Relaxed structures: In0.0625Ga0.9375Sb/In0.125Al0.0625Ga0.8125Sb on GaSb(001)

Each layer is strained to the substrate's lattice, and an alloy is one quasirandom cell.

A superlattice of the two layers (Al2Ga41In5Sb48), relaxed in r2SCAN:
96
Lattice="8.6394 0 0 0 8.6394 0 0 0 37.1411" pbc="T T T"
In 0.005 0.008 0.761
Ga 4.321 0.003 0.786
Ga 0.003 4.321 0.769
Ga 4.32 4.319 0.825
Sb 2.15 4.317 2.333
Sb 6.493 4.323 2.329
Sb 2.242 0.006 2.398
Sb 6.402 0.001 2.393
Ga 2.173 2.178 3.892
Ga 6.47 2.178 3.885
Ga 2.173 6.465 3.884
Ga 6.47 6.465 3.886
Sb 0 2.159 5.405
Sb 4.323 2.174 5.423
Sb 0.002 6.482 5.403
Sb 4.321 6.468 5.42
Ga 0.001 0 6.938
Ga 4.321 0 6.94
Ga 0.001 4.321 6.937
Ga 4.321 4.321 6.939
Sb 2.159 0.001 8.472
Sb 6.482 0.001 8.473
Sb 2.174 4.321 8.455
Sb 6.468 4.321 8.456
Ga 2.177 2.172 9.99
Ga 6.464 2.172 9.99
Ga 2.177 6.469 9.99
Ga 6.464 6.47 9.991
Sb 4.32 2.149 11.546
Sb 0.001 2.239 11.481
Sb 0.001 6.401 11.482
Sb 4.321 6.492 11.547
In 0 0.001 13.117
Ga 4.321 0.001 13.108
Ga 0 4.32 13.089
Ga 4.321 4.32 13.053
Sb 2.185 4.321 14.601
Sb 6.455 4.319 14.603
Sb 2.253 -0.001 14.734
Sb 6.388 0.002 14.736
Ga 2.202 2.202 16.187
Ga 6.438 2.202 16.196
Ga 2.202 6.438 16.193
Ga 6.439 6.438 16.19
Sb 0.005 2.249 17.648
Sb 8.638 6.391 17.649
Sb 4.315 2.186 17.779
Sb 4.322 6.452 17.781
In 0.004 0.001 19.271
Ga 4.319 0 19.287
Ga 0.001 4.32 19.27
Ga 4.316 4.319 19.333
Sb 2.144 4.323 20.841
Sb 6.491 4.308 20.831
Sb 6.398 0.012 20.897
Sb 2.244 8.629 20.908
Al 2.164 2.171 22.412
Ga 6.462 2.177 22.412
Ga 2.17 6.46 22.408
Ga 6.466 6.463 22.359
Sb 8.624 2.156 23.945
Sb 4.344 6.463 23.916
Sb 8.612 6.48 23.898
Sb 4.323 2.171 23.961
Ga 4.339 4.336 25.459
Ga 8.609 4.338 25.456
Ga 4.342 8.618 25.459
Ga 8.611 8.617 25.458
Sb 2.166 4.396 26.93
Sb 2.156 8.549 26.945
Sb 6.462 4.321 27.018
Sb 6.478 8.637 27.035
Ga 2.179 6.461 28.549
In 2.172 2.161 28.569
Ga 6.459 2.171 28.565
Ga 6.464 6.468 28.558
Sb 0.002 6.403 30.052
Sb 4.324 6.488 30.12
Sb 4.407 2.142 30.217
Sb 8.544 2.247 30.153
Ga 4.34 4.343 31.669
Ga 8.618 4.356 31.712
Ga 4.349 8.608 31.728
In 8.626 8.613 31.733
Sb 2.185 4.33 33.198
Sb 6.453 4.351 33.248
Sb 2.259 8.629 33.332
Sb 6.395 8.618 33.381
Al 2.201 2.201 34.801
Ga 6.438 2.205 34.81
Ga 2.203 6.437 34.803
Ga 6.441 6.441 34.859
Sb 8.634 2.256 36.275
Sb 0.015 6.392 36.288
Sb 4.325 2.186 36.409
Sb 4.308 6.456 36.419
